Relaxed structures: Fm-3m Rb2O(110) on P41212 SiO2(001)

3 cells of Rb2O(110) on 4 of SiO2(001), with [001] along [110]; the film is strained by +4.5% and −1.5% in the plane and +0.5% along its normal. The learned potential PET-MAD placed the film on the substrate, for up to three pairs of terminations. DFT then relaxed up to 6 Å on each side of the interface, with the rest of the substrate held and the rest of the film rigid, and the same atoms of each slab alone.

The interface (112 O, 48 Rb and 44 Si atoms), relaxed in r2SCAN+rVV10:
204
Lattice="4.9536 4.9536 0 -9.9073 9.9073 0 0 0 50.4" pbc="T T F"
O -0.788 1.311 6.84
O -5.742 6.264 6.84
O -0.788 6.264 6.84
O -5.742 11.218 6.84
Si 0.475 0.944 7.584
Si -4.478 5.897 7.584
Si 0.475 5.897 7.584
Si -4.478 10.851 7.584
O -3.851 4.433 7.752
O 1.103 4.433 7.752
O -8.805 9.386 7.752
O -3.851 9.386 7.752
O 1.343 1.916 8.52
O -3.611 6.87 8.52
O 1.343 6.87 8.52
O -3.611 11.824 8.52
Si -3.424 3.457 8.97
Si 1.529 3.457 8.97
Si -8.378 8.41 8.97
Si -3.424 8.41 8.97
O -1.89 3.669 9.407
O 3.064 3.669 9.407
O -6.844 8.622 9.407
O -1.89 8.622 9.407
O 0.587 3.775 10.249
O -4.367 8.728 10.249
O 0.587 8.728 10.249
O -4.367 13.682 10.249
Si -0.953 3.99 10.682
Si -5.907 8.944 10.682
Si -0.953 8.944 10.682
Si -5.907 13.897 10.682
O -1.163 5.529 11.121
O 3.791 5.529 11.121
O -6.117 10.483 11.121
O -1.163 10.483 11.121
O -1.302 3.046 11.94
O -6.256 7.999 11.94
O -1.302 7.999 11.94
O -6.256 12.953 11.94
Si -1.512 1.512 12.39
Si -6.466 6.466 12.39
Si -1.513 6.466 12.39
Si -6.466 11.42 12.39
O -3.046 6.256 12.84
O 1.908 6.256 12.84
O -7.999 11.21 12.84
O -3.046 11.21 12.84
O -0.569 1.174 13.654
O -5.523 6.128 13.654
O -0.569 6.128 13.654
O -5.523 11.082 13.654
Si 0.964 0.964 14.104
Si -3.989 5.918 14.104
Si 0.964 5.918 14.104
Si -3.989 10.872 14.104
O -3.779 4.385 14.554
O 1.174 4.385 14.554
O -8.733 9.338 14.554
O -3.779 9.338 14.554
O 1.302 1.908 15.368
O -3.651 6.862 15.368
O 1.302 6.862 15.368
O -3.651 11.815 15.368
Si -3.441 3.441 15.818
Si 1.513 3.441 15.818
Si -8.395 8.395 15.818
Si -3.441 8.395 15.818
O -1.908 3.651 16.268
O 3.046 3.651 16.268
O -6.862 8.605 16.268
O -1.908 8.605 16.268
O 0.569 3.779 17.082
O -4.385 8.733 17.082
O 0.569 8.733 17.082
O -4.385 13.687 17.082
Si -0.964 3.989 17.532
Si 3.989 3.989 17.532
Si -5.918 8.943 17.532
Si -0.964 8.943 17.532
O -1.174 5.523 17.982
O 3.779 5.523 17.982
O -6.128 10.476 17.982
O -1.174 10.476 17.982
O -1.302 3.046 18.796
O -6.256 7.999 18.796
O -1.302 7.999 18.796
O -6.256 12.953 18.796
Si -1.512 1.512 19.246
Si -6.466 6.466 19.246
Si -1.513 6.466 19.246
Si -6.466 11.42 19.246
O -3.063 6.228 19.608
O -8.033 11.223 19.551
O 1.933 6.249 19.802
O -3.039 11.222 19.756
O -0.538 1.214 20.514
O -5.491 6.13 20.503
O -0.599 6.095 20.506
O -5.563 11.072 20.522
Si -3.944 5.9 20.918
Si -8.894 10.853 20.851
Si 0.914 5.902 21.014
Si -4.029 10.857 20.98
O -8.689 9.288 21.198
O -3.706 4.366 21.379
O -3.851 9.326 21.422
O 1.084 4.36 21.469
O 1.574 1.837 22.091
O -3.429 6.849 22.122
O 1.073 6.854 22.311
O -3.791 11.815 22.274
Si -8.388 8.426 22.528
Si 1.556 3.37 22.649
Si -3.402 8.374 22.654
Si 1.462 8.39 22.687
O -6.837 8.553 22.936
O -1.941 3.379 23.126
O -1.926 8.793 23.122
O 3.019 3.816 23.156
O -5.861 6.222 23.695
O -4.34 13.945 23.745
O 0.549 3.312 23.912
O -4.439 8.487 23.899
O 0.528 8.931 23.899
Si -5.933 7.803 24.129
Si -0.97 9.614 24.186
O -0.945 1.12 24.272
Si -0.98 2.786 24.317
Si 4.05 4.417 24.295
Rb -7.393 10.764 25.027
Rb -0.718 6.428 25.382
O -6.555 8.12 25.53
Rb -3.643 11.201 25.624
O -1.3 3.395 25.724
O -1.418 9.432 25.678
O -6.075 13.64 25.701
Rb -3.734 4.313 26.771
Rb 1.196 3.808 26.884
Rb 3.649 6.128 27.251
O 1.022 6.466 27.36
Rb -5.955 6.415 28.929
Rb -3.466 8.562 28.942
Rb -8.85 9.527 29.114
O 0.514 2.325 29.213
Rb -0.454 5.356 29.248
Rb -6.585 12.022 29.229
O -3.278 5.81 29.284
Rb -2.81 2.867 29.443
O -6.21 9.247 29.447
Rb -0.941 1.31 31.612
Rb 1.536 3.787 31.612
Rb -4.243 4.613 31.612
O 1.123 6.677 31.612
Rb -1.767 7.09 31.612
Rb -7.546 7.915 31.612
O -2.179 9.979 31.612
Rb -5.069 10.392 31.612
O -5.482 13.282 31.612
O 0.297 2.549 33.995
Rb -2.592 2.962 33.995
Rb -0.115 5.439 33.995
O -3.005 5.851 33.995
Rb -5.895 6.264 33.995
Rb -3.418 8.741 33.995
O -6.307 9.154 33.995
Rb -9.197 9.567 33.995
Rb -6.72 12.043 33.995
Rb -0.941 1.31 36.377
Rb 1.536 3.787 36.377
Rb -4.243 4.613 36.377
O 1.123 6.677 36.377
Rb -1.767 7.09 36.377
Rb -7.546 7.915 36.377
O -2.179 9.979 36.377
Rb -5.069 10.392 36.377
O -5.482 13.282 36.377
O 0.297 2.549 38.759
Rb -2.592 2.962 38.759
Rb -0.115 5.439 38.759
O -3.005 5.851 38.759
Rb -5.895 6.264 38.759
Rb -3.418 8.741 38.759
O -6.307 9.154 38.759
Rb -9.197 9.567 38.759
Rb -6.72 12.043 38.759
Rb -0.958 1.291 41.156
Rb 1.548 3.796 41.154
Rb -4.26 4.593 41.156
Rb -1.754 7.098 41.154
Rb -7.563 7.896 41.156
Rb -5.057 10.401 41.154
O 1.115 6.671 41.341
O -2.188 9.973 41.341
O -5.49 13.276 41.341
O 0.292 2.541 43.257
O -3.01 5.843 43.257
O -6.312 9.146 43.257
Rb -2.504 3.043 43.66
Rb -0.188 5.354 43.654
Rb -5.806 6.345 43.66
Rb -3.49 8.656 43.654
Rb -9.109 9.648 43.66
Rb -6.793 11.959 43.654

The strained slab of Fm-3m Rb2O(110) alone (24 O and 48 Rb atoms), relaxed in r2SCAN+rVV10:
72
Lattice="4.9536 4.9536 0 -9.9073 9.9073 0 0 0 30.24" pbc="T T F"
Rb -0.855 1.498 6.71
Rb 1.779 4.135 6.707
Rb -4.157 4.8 6.71
Rb -1.523 7.437 6.707
Rb -7.46 8.102 6.71
Rb -4.826 10.74 6.707
O 1.286 6.944 7.066
O -2.017 10.246 7.066
O -5.319 13.548 7.066
O 0.458 2.815 8.985
O -2.844 6.117 8.985
O -6.147 9.42 8.985
Rb -2.414 3.244 9.17
Rb 0.027 5.687 9.169
Rb -5.716 6.547 9.17
Rb -3.275 8.989 9.169
Rb -9.019 9.849 9.17
Rb -6.577 12.292 9.169
Rb -0.782 1.576 11.545
Rb 1.694 4.053 11.545
Rb -4.085 4.878 11.545
O 1.282 6.942 11.545
Rb -1.608 7.355 11.545
Rb -7.387 8.181 11.545
O -2.021 10.245 11.545
Rb -4.91 10.657 11.545
O -5.323 13.547 11.545
O 0.456 2.814 13.927
Rb -2.433 3.227 13.927
Rb 0.043 5.704 13.927
O -2.846 6.117 13.927
Rb -5.736 6.529 13.927
Rb -3.259 9.006 13.927
O -6.149 9.419 13.927
Rb -9.038 9.832 13.927
Rb -6.562 12.309 13.927
Rb -0.782 1.576 16.309
Rb 1.694 4.053 16.309
Rb -4.085 4.878 16.309
O 1.282 6.942 16.309
Rb -1.608 7.355 16.309
Rb -7.387 8.181 16.309
O -2.021 10.245 16.309
Rb -4.91 10.657 16.309
O -5.323 13.547 16.309
O 0.456 2.814 18.692
Rb -2.433 3.227 18.692
Rb 0.043 5.704 18.692
O -2.846 6.117 18.692
Rb -5.736 6.529 18.692
Rb -3.259 9.006 18.692
O -6.149 9.419 18.692
Rb -9.038 9.832 18.692
Rb -6.562 12.309 18.692
Rb -0.799 1.556 21.089
Rb 1.707 4.061 21.087
Rb -4.101 4.858 21.089
Rb -1.596 7.363 21.087
Rb -7.404 8.161 21.089
Rb -4.898 10.666 21.087
O 1.274 6.936 21.274
O -2.029 10.239 21.274
O -5.331 13.541 21.274
O 0.451 2.806 23.189
O -2.851 6.109 23.189
O -6.154 9.411 23.189
Rb -2.345 3.308 23.593
Rb -0.029 5.619 23.587
Rb -5.647 6.61 23.593
Rb -3.332 8.922 23.587
Rb -8.95 9.913 23.593
Rb -6.634 12.224 23.587

The interface (112 O, 48 Rb and 44 Si atoms), relaxed in r2SCAN+rVV10:
204
Lattice="4.9536 4.9536 0 -9.9073 9.9073 0 0 0 50.4" pbc="T T F"
O -1.911 6.255 6.559
O 3.043 6.255 6.559
O -6.865 11.208 6.559
O -1.911 11.208 6.559
Si -3.047 5.896 7.484
Si 1.907 5.896 7.484
Si -8.001 10.85 7.484
Si -3.047 10.85 7.484
O -3.693 4.457 7.784
O 1.261 4.457 7.784
O -8.646 9.41 7.784
O -3.693 9.41 7.784
O 1.221 1.936 8.556
O -3.732 6.889 8.556
O 1.221 6.889 8.556
O -3.732 11.843 8.556
Si -3.45 3.454 9.031
Si 1.504 3.454 9.031
Si -8.403 8.407 9.031
Si -3.45 8.407 9.031
O -1.915 3.633 9.504
O 3.039 3.633 9.504
O -6.868 8.587 9.504
O -1.915 8.587 9.504
O 0.56 3.786 10.292
O -4.394 8.74 10.292
O 0.56 8.74 10.292
O -4.393 13.693 10.292
Si -0.968 3.989 10.759
Si 3.986 3.989 10.759
Si -5.921 8.943 10.759
Si -0.968 8.943 10.759
O -1.185 5.525 11.202
O 3.769 5.525 11.202
O -6.139 10.479 11.202
O -1.185 10.479 11.202
O -1.302 3.046 12.023
O -6.256 7.999 12.023
O -1.302 7.999 12.023
O -6.256 12.953 12.023
Si -1.512 1.512 12.473
Si -6.466 6.466 12.473
Si -1.513 6.466 12.473
Si -6.466 11.42 12.473
O -3.046 6.256 12.923
O 1.908 6.256 12.923
O -7.999 11.21 12.923
O -3.046 11.21 12.923
O -0.569 1.174 13.737
O -5.523 6.128 13.737
O -0.569 6.128 13.737
O -5.523 11.082 13.737
Si 0.964 0.964 14.187
Si -3.989 5.918 14.187
Si 0.964 5.918 14.187
Si -3.989 10.872 14.187
O -3.779 4.385 14.637
O 1.174 4.385 14.637
O -8.733 9.338 14.637
O -3.779 9.338 14.637
O 1.302 1.908 15.451
O -3.651 6.862 15.451
O 1.302 6.862 15.451
O -3.651 11.815 15.451
Si -3.441 3.441 15.901
Si 1.513 3.441 15.901
Si -8.395 8.395 15.901
Si -3.441 8.395 15.901
O -1.908 3.651 16.351
O 3.046 3.651 16.351
O -6.862 8.605 16.351
O -1.908 8.605 16.351
O 0.569 3.779 17.165
O -4.385 8.733 17.165
O 0.569 8.733 17.165
O -4.385 13.687 17.165
Si -0.964 3.989 17.615
Si 3.989 3.989 17.615
Si -5.918 8.943 17.615
Si -0.964 8.943 17.615
O -1.174 5.523 18.065
O 3.779 5.523 18.065
O -6.128 10.476 18.065
O -1.174 10.476 18.065
O -1.302 3.046 18.879
O -6.256 7.999 18.879
O -1.302 7.999 18.879
O -6.256 12.953 18.879
Si -1.512 1.512 19.328
Si -6.466 6.466 19.328
Si -1.513 6.466 19.328
Si -6.466 11.42 19.328
O -8.027 11.196 19.628
O 1.918 6.248 19.816
O -3.05 11.271 19.8
O -3.054 6.377 19.85
O -0.528 1.194 20.582
O -5.542 5.998 20.581
O -0.578 6.133 20.589
O -5.554 11.019 20.587
Si -4.005 5.909 21.05
Si -8.879 10.877 20.963
Si -4.019 10.916 21.039
Si 0.954 5.925 21.083
O -8.599 9.327 21.358
O -3.703 9.402 21.513
O 1.097 4.404 21.562
O -3.534 4.51 21.629
O 1.612 1.904 22.132
O 1.245 6.937 22.303
O -4.054 7.032 22.334
O -3.806 11.836 22.333
Si 1.653 3.42 22.736
Si -8.358 8.416 22.67
Si -3.334 8.533 22.801
Si -3.305 3.442 22.862
O -6.725 8.314 22.941
O 3.179 3.839 23.046
O -1.808 8.62 23.19
O -1.81 3.494 23.4
Si -5.5 7.455 23.509
O -4.218 13.914 23.919
O -0.764 1.16 23.98
O 0.693 3.397 24.021
O -5.888 6.022 24.034
O -4.413 8.57 24.046
O 0.637 8.845 24.035
Si 4.099 4.504 24.269
Si -0.869 9.332 24.404
Si -0.76 2.725 24.475
Rb -6.669 11.116 25.183
O 3.668 3.987 25.664
O -1.35 8.982 25.824
Rb -1.49 6.002 25.858
O -1.079 3 25.977
Rb -6.327 6.709 27.147
Rb 1.318 8.451 27.055
Rb -3.851 9.044 27.124
O -6.558 9.589 27.227
O -3.513 6.328 27.349
Rb -9.412 10.168 27.268
Rb 1.782 4.777 29.053
Rb -5.314 11.333 29.249
Rb -1.867 7.712 29.378
Rb -0.992 2.398 29.463
O -2.427 10.706 29.48
O 4.402 4.484 29.622
Rb -4.491 5.341 29.636
O 1.157 7.46 29.577
Rb -7.643 8.681 29.583
O 0.228 3.428 31.839
Rb -2.661 3.841 31.839
Rb -0.185 6.318 31.839
O -3.074 6.731 31.839
Rb -5.964 7.144 31.839
Rb -3.487 9.62 31.839
O -6.377 10.033 31.839
Rb -9.266 10.446 31.839
Rb -6.789 12.923 31.839
Rb -1.01 2.19 34.221
Rb 1.467 4.667 34.221
Rb -4.313 5.492 34.221
O 1.054 7.556 34.221
Rb -1.836 7.969 34.221
Rb -7.615 8.795 34.221
O -2.249 10.859 34.221
Rb -5.138 11.272 34.221
O -5.551 14.161 34.221
O 0.228 3.428 36.603
Rb -2.661 3.841 36.603
Rb -0.185 6.318 36.603
O -3.074 6.731 36.603
Rb -5.964 7.144 36.603
Rb -3.487 9.62 36.603
O -6.377 10.033 36.603
Rb -9.266 10.446 36.603
Rb -6.789 12.923 36.603
Rb -1.01 2.19 38.985
Rb 1.467 4.667 38.985
Rb -4.313 5.492 38.985
O 1.054 7.556 38.985
Rb -1.836 7.969 38.985
Rb -7.615 8.795 38.985
O -2.249 10.859 38.985
Rb -5.138 11.272 38.985
O -5.551 14.161 38.985
Rb -2.649 3.849 41.381
Rb -0.201 6.298 41.382
Rb -5.952 7.152 41.381
Rb -3.504 9.601 41.382
Rb -9.254 10.454 41.381
Rb -6.806 12.903 41.382
O 0.22 3.422 41.568
O -3.082 6.725 41.568
O -6.385 10.027 41.568
O 1.049 7.548 43.483
O -2.254 10.851 43.483
O -5.556 14.153 43.483
Rb -1.083 2.105 43.881
Rb 1.555 4.748 43.886
Rb -4.385 5.408 43.881
Rb -1.747 8.05 43.886
Rb -7.688 8.71 43.881
Rb -5.05 11.353 43.886
